Relaxed structures: Cmcm YSi(111) on R-3c LaCuO3(11-20)

4 cells of YSi(111) on 3 of LaCuO3(11-20), with [3-1-2] along [1-102]; the film is strained by +1.9% and −2.5% in the plane and +0.4% along its normal. The learned potential PET-MAD placed the film on the substrate, for up to three pairs of terminations. DFT then relaxed up to 6 Å on each side of the interface, with the rest of the substrate held and the rest of the film rigid, and the same atoms of each slab alone.

The interface (30 Cu, 30 La, 90 O, 40 Si and 40 Y atoms), relaxed in r2SCAN+rVV10:
230
Lattice="5.2626 7.6855 0 -10.94 7.6855 0 0 0 40.32" pbc="T T F"
O -3.777 3.811 6.842
O 1.623 3.811 6.842
O -9.24 7.712 6.793
O -3.839 7.712 6.793
O 1.562 7.712 6.793
O -3.916 11.496 6.842
O -5.632 5.751 7.696
O -0.231 5.751 7.696
O -5.771 13.437 7.696
Cu -5.397 3.846 7.78
Cu 0.004 3.846 7.78
Cu -10.841 7.657 7.781
Cu -5.44 7.657 7.781
Cu -0.039 7.658 7.781
La -8.37 9.611 7.848
La -2.969 9.611 7.848
La 2.432 9.611 7.848
Cu -5.535 11.531 7.78
La -2.925 5.768 7.851
La 2.476 5.768 7.851
La -3.063 13.453 7.851
O -0.102 1.909 7.969
O -5.641 9.594 7.969
O -0.24 9.594 7.969
O -1.502 3.935 8.923
O -7.041 11.62 8.923
O -1.64 11.62 8.923
O -6.856 7.574 9.055
O -1.455 7.574 9.055
O 3.946 7.574 9.055
O -9.584 7.494 9.35
O -4.183 7.494 9.35
O 1.218 7.494 9.35
O -4.225 3.97 9.457
O 1.176 3.97 9.457
O -4.363 11.656 9.457
O -8.294 9.59 10.323
O -2.893 9.59 10.323
O 2.508 9.59 10.323
La -0.041 1.894 10.507
La -5.552 5.748 10.504
La -0.151 5.748 10.504
La -5.58 9.579 10.507
La -0.18 9.579 10.507
La -5.69 13.433 10.504
Cu -2.745 3.821 10.562
Cu -8.235 7.678 10.583
Cu -2.834 7.678 10.583
Cu 2.566 7.678 10.583
Cu -8.284 11.506 10.562
Cu -2.883 11.506 10.562
O -8.114 5.754 10.772
O -2.713 5.754 10.772
O 2.688 5.754 10.772
O -1.279 3.626 11.749
O -6.819 11.311 11.749
O -1.418 11.311 11.749
O -9.688 7.863 11.874
O -4.287 7.864 11.874
O 1.113 7.864 11.874
O -3.99 3.662 12.034
O 1.411 3.662 12.034
O -7.02 7.866 12.034
O -1.619 7.866 12.034
O 3.782 7.866 12.034
O -4.128 11.347 12.034
O -5.505 5.764 13.016
O -0.104 5.764 13.016
O -5.643 13.45 13.016
Cu 0 0 13.273
La -2.735 1.921 13.273
Cu -5.47 3.843 13.273
Cu -0.069 3.843 13.273
La -8.205 5.764 13.273
La -2.804 5.764 13.273
La 2.597 5.764 13.273
Cu -5.539 7.686 13.273
Cu -0.138 7.686 13.273
La -8.274 9.607 13.273
La -2.873 9.607 13.273
Cu -5.608 11.528 13.273
O -0.035 1.921 13.53
O -5.574 9.607 13.53
O -0.173 9.607 13.53
O -1.624 11.739 14.55
O -9.578 7.56 14.621
O -4.13 7.559 14.56
O 1.264 7.63 14.613
O -4.228 3.901 14.742
O 1.234 3.912 14.692
O -1.474 4.043 14.686
O -7.004 11.663 14.676
O -4.337 11.692 14.734
O -1.392 7.475 14.801
O 4.018 7.499 14.766
O -6.784 7.551 14.843
La 0.029 1.83 15.83
La -5.499 5.726 15.761
La -0.066 5.695 15.815
La -5.593 9.61 15.848
La -0.121 9.535 15.95
O -2.812 9.647 15.872
La -5.641 13.423 15.895
Cu -2.879 7.704 16.044
O -8.24 9.547 16.037
Cu -2.912 11.568 16.025
O -2.464 1.92 16.059
Cu -2.791 3.847 16.149
Cu 2.567 3.859 16.076
O 2.485 5.793 16.123
Cu 2.603 7.673 16.082
O -3.019 5.768 16.24
Cu -8.232 7.648 16.151
O -8.201 5.778 16.27
O 1.078 3.745 17.402
O -4.373 7.916 17.436
O 1.143 7.792 17.532
O -4.425 11.377 17.508
O -1.56 11.521 17.535
O -4.151 3.397 17.612
O -7.123 11.612 17.633
O -9.63 7.649 17.651
O 3.978 7.581 17.726
O -1.596 7.905 17.689
O -1.57 4.224 17.958
O -7.064 7.829 18.272
La -2.925 9.736 18.398
La -8.553 9.681 18.532
La -2.453 1.892 18.582
La -8.042 5.732 18.63
La 2.628 5.85 18.557
La -2.83 6.023 18.552
Cu -5.288 4.191 18.827
Cu -0.073 7.242 18.805
Cu -5.691 10.962 18.788
Cu -0.09 4.266 19.02
Cu -5.554 8.152 19.17
Cu -5.527 14.958 19.168
O -0.184 1.931 19.607
O -6.118 5.164 20.238
O 1.318 4.418 20.311
O -4.087 8.277 20.337
O -3.308 11.476 20.343
O -6.566 13.646 20.33
O -0.94 6.771 20.413
O 2.294 7.975 20.355
O -6.386 10.526 20.448
O 0.22 10.362 20.814
O -3.338 4.964 20.878
O -8.744 8.966 20.942
Y -5.183 12.178 21.264
Si -9.468 7.477 21.394
Y 0.433 8.213 21.401
Y 0.464 2.596 21.48
Y -5.007 6.429 21.566
Si -4.053 3.674 21.73
Si 1.315 5.323 21.771
Si -4.155 9.176 21.791
Y -1.736 11.376 21.799
Y 3.665 7.328 21.867
Y -1.596 5.61 22.165
Y -7.04 9.44 22.213
Si -2.228 2.566 22.687
Si -7.777 6.446 22.688
Si -2.234 8.399 22.807
Si -7.798 12.108 22.868
Si -3.44 6.913 24.308
Si 1.873 8.834 24.256
Si -3.595 12.686 24.255
Si 1.996 2.997 24.372
Y 1.299 5.953 24.517
Y -9.572 7.848 24.542
Y -4.17 9.809 24.515
Y -4.083 4.065 24.571
Y -0.833 2.891 25.173
Y -6.301 6.74 25.163
Y -0.896 8.677 25.201
Y -6.381 12.507 25.192
Si -1.552 5.743 25.322
Si 3.782 7.664 25.285
Si -7.036 9.567 25.335
Si -1.679 11.514 25.281
Si -2.7 4.404 27.101
Si 2.666 6.325 27.101
Si -8.17 8.246 27.101
Si -2.804 10.168 27.101
Y 2.075 3.407 27.28
Y -3.395 7.25 27.28
Y 1.971 9.171 27.28
Y -3.499 13.014 27.28
Y -0.077 0.355 27.899
Y -5.547 4.197 27.899
Y -0.18 6.119 27.899
Y -5.65 9.961 27.899
Si -0.772 3.201 28.077
Si -6.242 7.044 28.077
Si -0.876 8.965 28.077
Si -6.346 12.808 28.077
Si -1.921 1.909 29.853
Si -7.391 5.752 29.853
Si -2.024 7.673 29.853
Si -7.494 11.516 29.853
Y -2.624 4.755 30.034
Y 2.742 6.677 30.034
Y -8.094 8.598 30.034
Y -2.728 10.52 30.034
Y 0.598 3.626 30.64
Y -4.872 7.469 30.64
Y 0.494 9.39 30.64
Y -4.976 13.233 30.64
Si -0.019 0.709 30.815
Si -5.489 4.552 30.815
Si -0.122 6.473 30.815
Si -5.592 10.316 30.815
Si -1.212 5.164 32.698
Si 4.154 7.086 32.698
Si -6.682 9.007 32.698
Si -1.316 10.928 32.698
Y -1.889 2.26 32.758
Y -7.359 6.103 32.758
Y -1.993 8.024 32.758
Y -7.463 11.867 32.758
Y -4.162 4.893 33.354
Y 1.204 6.814 33.354
Y -9.632 8.736 33.354
Y -4.266 10.657 33.354
Si 0.616 3.85 33.586
Si -4.854 7.693 33.586
Si 0.513 9.614 33.586
Si -4.957 13.457 33.586

The strained slab of Cmcm YSi(111) alone (40 Si and 40 Y atoms), relaxed in r2SCAN+rVV10:
80
Lattice="5.2626 7.6855 0 -10.94 7.6855 0 0 0 25.6" pbc="T T F"
Si -4.097 3.798 6.788
Si 1.269 5.72 6.788
Si -9.567 7.641 6.788
Si -4.2 9.563 6.788
Y 0.653 2.772 7.016
Y -4.816 6.614 7.016
Y 0.55 8.536 7.016
Y -4.92 12.378 7.016
Y -1.611 5.406 7.625
Y 3.756 7.328 7.625
Y -7.08 9.249 7.625
Y -1.714 11.17 7.625
Si -2.287 2.482 7.675
Si -7.757 6.324 7.675
Si -2.391 8.246 7.675
Si -7.861 12.089 7.675
Si 1.971 3.082 9.573
Si -3.498 6.925 9.573
Si 1.868 8.846 9.573
Si -3.602 12.689 9.573
Y -4.104 4.007 9.73
Y 1.262 5.928 9.73
Y -9.574 7.85 9.73
Y -4.208 9.771 9.73
Y -0.885 2.879 10.336
Y -6.355 6.721 10.336
Y -0.989 8.643 10.336
Y -6.459 12.485 10.336
Si -1.581 5.723 10.525
Si 3.785 7.645 10.525
Si -7.051 9.566 10.525
Si -1.685 11.488 10.525
Si -2.722 4.412 12.316
Si 2.644 6.334 12.316
Si -8.192 8.255 12.316
Si -2.826 10.176 12.316
Y 2.053 3.416 12.495
Y -3.417 7.258 12.495
Y 1.949 9.18 12.495
Y -3.521 13.022 12.495
Y -0.099 0.363 13.114
Y -5.569 4.206 13.114
Y -0.203 6.128 13.114
Y -5.673 9.97 13.114
Si -0.795 3.21 13.292
Si -6.265 7.053 13.292
Si -0.898 8.974 13.292
Si -6.368 12.817 13.292
Si -1.943 1.918 15.068
Si -7.413 5.76 15.068
Si -2.046 7.682 15.068
Si -7.516 11.524 15.068
Y -2.646 4.764 15.248
Y 2.72 6.686 15.248
Y -8.116 8.607 15.248
Y -2.75 10.528 15.248
Y 0.576 3.635 15.854
Y -4.894 7.478 15.854
Y 0.472 9.399 15.854
Y -4.998 13.242 15.854
Si -0.041 0.718 16.03
Si -5.511 4.561 16.03
Si -0.145 6.482 16.03
Si -5.615 10.325 16.03
Si -1.234 5.173 17.912
Si 4.132 7.095 17.912
Si -6.704 9.016 17.912
Si -1.338 10.937 17.912
Y -1.912 2.268 17.972
Y -7.382 6.111 17.972
Y -2.015 8.033 17.972
Y -7.485 11.875 17.972
Y -4.185 4.902 18.568
Y 1.182 6.823 18.568
Y -9.655 8.744 18.568
Y -4.288 10.666 18.568
Si 0.594 3.859 18.8
Si -4.876 7.701 18.8
Si 0.49 9.623 18.8
Si -4.98 13.465 18.8

The interface (30 Cu, 30 La, 90 O, 40 Si and 40 Y atoms), relaxed in r2SCAN+rVV10:
230
Lattice="5.2626 7.6855 0 -10.94 7.6855 0 0 0 40.32" pbc="T T F"
O -3.735 3.8 6.889
O 1.666 3.8 6.889
O -7.274 7.723 6.896
O -1.873 7.723 6.896
O 3.527 7.724 6.896
O -3.873 11.485 6.889
O -5.485 5.765 7.715
O -0.084 5.765 7.715
O -5.623 13.451 7.715
Cu -5.337 3.856 7.846
Cu 0.064 3.857 7.846
Cu -5.669 7.669 7.85
Cu -0.268 7.669 7.85
Cu 5.133 7.669 7.85
Cu -5.476 11.542 7.846
La -2.809 5.762 7.871
La 2.592 5.762 7.871
La -8.274 9.603 7.911
La -2.873 9.603 7.911
La 2.527 9.603 7.911
La -2.947 13.447 7.871
O -0.03 1.921 8.04
O -5.569 9.607 8.04
O -0.168 9.607 8.04
O -1.496 3.95 8.939
O -9.514 7.583 8.949
O -4.113 7.583 8.949
O 1.288 7.583 8.949
O -7.035 11.635 8.939
O -1.635 11.635 8.939
O -4.234 3.967 9.532
O 1.167 3.967 9.532
O -6.775 7.559 9.53
O -1.374 7.559 9.53
O 4.027 7.559 9.53
O -4.372 11.652 9.532
O -2.73 1.924 10.387
O -8.269 9.609 10.387
O -2.868 9.609 10.387
La -0.036 1.919 10.574
Cu -2.752 3.837 10.624
La -5.505 5.761 10.596
La -0.105 5.761 10.596
Cu -8.257 7.691 10.624
Cu -2.856 7.691 10.624
Cu 2.545 7.691 10.624
La -5.575 9.604 10.574
La -0.174 9.604 10.574
Cu -8.291 11.522 10.624
Cu -2.891 11.522 10.624
La -5.644 13.446 10.596
O -8.202 5.764 10.826
O -2.802 5.764 10.826
O 2.599 5.764 10.826
O -1.276 3.675 11.81
O -9.73 7.855 11.812
O -4.329 7.855 11.812
O 1.072 7.855 11.812
O -6.815 11.36 11.81
O -1.415 11.36 11.81
O -3.99 3.662 12.108
O 1.411 3.662 12.108
O -7.02 7.866 12.108
O -1.619 7.866 12.108
O 3.782 7.866 12.108
O -4.128 11.347 12.108
O -5.505 5.764 13.089
O -0.104 5.764 13.089
O -5.643 13.45 13.089
Cu 0 0 13.347
La -2.735 1.921 13.347
Cu -5.47 3.843 13.347
Cu -0.069 3.843 13.347
La -8.205 5.764 13.347
La -2.804 5.764 13.347
La 2.597 5.764 13.347
Cu -5.539 7.686 13.347
Cu -0.138 7.686 13.347
La -8.274 9.607 13.347
La -2.873 9.607 13.347
Cu -5.608 11.528 13.347
O -0.035 1.921 13.604
O -5.574 9.607 13.604
O -0.173 9.607 13.604
O -1.503 3.987 14.599
O -9.488 7.544 14.617
O 1.283 7.563 14.595
O -7.051 11.756 14.606
O -4.09 7.627 14.699
O -6.753 7.46 14.797
O -1.335 7.552 14.847
O -4.395 11.578 14.814
O -1.625 11.695 14.76
O -4.226 3.932 14.869
O 1.151 3.999 14.858
O 4.031 7.558 14.978
La -5.455 5.729 15.939
La -0.152 9.491 15.932
O -8.114 9.615 15.868
La -5.649 13.375 15.902
O -2.751 1.947 16.042
La -0.057 1.945 15.974
La -0.105 5.762 16.019
La -5.508 9.535 15.987
Cu -2.802 3.884 16.122
Cu 2.62 3.854 16.08
Cu -8.25 7.688 16.059
O -2.814 5.769 16.162
Cu -2.793 7.651 16.169
Cu 2.566 7.704 16.181
O -2.685 9.592 16.159
Cu -2.925 11.503 16.214
O -3.131 13.43 16.24
O 2.565 5.788 16.313
O -6.909 11.495 17.439
O -1.432 3.869 17.493
O -6.973 7.772 17.53
O 1.113 7.807 17.451
O -9.744 8.147 17.531
O 1.265 3.528 17.628
O -4.297 7.611 17.666
O -1.511 7.589 17.74
O -4.297 11.157 17.672
O -4.216 4.069 17.834
O -1.679 11.746 18.231
O 3.704 7.986 18.276
La -8.203 9.637 18.458
La 2.74 5.847 18.61
La 2.252 9.716 18.572
La -3.134 13.532 18.56
La -2.709 5.795 18.668
La -2.716 9.531 18.699
Cu -0.136 3.143 18.794
Cu -5.636 7.116 18.822
Cu -5.691 11.466 18.937
O -5.471 13.671 18.979
Cu 0.148 0.417 19.245
Cu -0.067 7.503 19.328
Cu -5.436 4.382 19.388
O 0.393 5.666 19.352
O -0.376 9.387 19.551
O -6.805 6.886 20.305
O -1.136 2.794 20.366
O -3.196 7.747 20.432
O -7.005 12.116 20.362
O -5.164 10.053 20.472
O 1.774 2.737 20.788
O -3.795 12.36 20.815
O 1.851 8.679 20.88
O -1.826 5.285 21.141
Y -5.61 13.698 21.117
Y 0.199 4.44 21.153
Y -5.182 7.983 21.322
Si -9.88 8.939 21.299
Si -4.693 5.064 21.515
Y 0.092 10.063 21.521
Si 0.993 7.389 21.587
Si -4.475 11.032 21.632
Y -1.726 1.583 22.108
Y -7.369 5.401 22.074
Y -1.986 7.227 22.097
Y -7.47 11.008 22.13
Si -2.637 4.343 22.407
Si 2.675 6.167 22.576
Si -8.127 8.099 22.637
Si -2.632 10.075 22.657
Si 1.559 4.746 24.177
Si -9.259 6.658 24.184
Si -3.85 8.6 24.159
Si -3.747 2.78 24.257
Y -4.425 5.684 24.341
Y 0.997 1.852 24.444
Y 0.896 7.643 24.491
Y -4.572 11.477 24.464
Y -1.262 4.554 24.991
Y 4.143 6.477 25.049
Y -6.679 8.418 25.023
Y -1.299 10.347 25.087
Si -1.857 1.638 25.211
Si -7.316 5.517 25.198
Si -1.952 7.418 25.218
Si -7.431 11.265 25.195
Si -3.088 6.078 26.989
Si 2.278 7.999 26.989
Si -8.559 9.921 26.989
Si -3.192 11.842 26.989
Y -3.68 3.16 27.168
Y 1.687 5.081 27.168
Y -9.15 7.003 27.168
Y -3.783 8.924 27.168
Y -0.465 2.029 27.788
Y -5.935 5.872 27.788
Y -0.569 7.793 27.788
Y -6.039 11.636 27.788
Si -1.161 4.875 27.966
Si 4.205 6.797 27.966
Si -6.631 8.718 27.966
Si -1.265 10.639 27.966
Si -2.309 3.583 29.742
Si 3.057 5.505 29.742
Si -7.779 7.426 29.742
Si -2.413 9.347 29.742
Y -3.013 6.43 29.922
Y 2.354 8.351 29.922
Y -8.483 10.273 29.922
Y -3.116 12.194 29.922
Y 0.209 5.301 30.528
Y -5.261 9.143 30.528
Y 0.106 11.065 30.528
Y -5.364 14.908 30.528
Si -0.407 2.384 30.703
Si -5.877 6.226 30.703
Si -0.511 8.148 30.703
Si -5.981 11.99 30.703
Si -1.497 1.075 32.586
Y -2.278 3.934 32.646
Si -6.967 4.918 32.586
Y 3.088 5.856 32.646
Si -1.601 6.839 32.586
Y -7.748 7.777 32.646
Y -2.382 9.698 32.646
Si -7.071 10.681 32.586
Y 0.919 2.725 33.242
Y -4.551 6.567 33.242
Y 0.815 8.489 33.242
Y -4.655 12.331 33.242
Si 0.228 5.524 33.474
Si -5.242 9.367 33.474
Si 0.124 11.288 33.474
Si -5.346 15.131 33.474
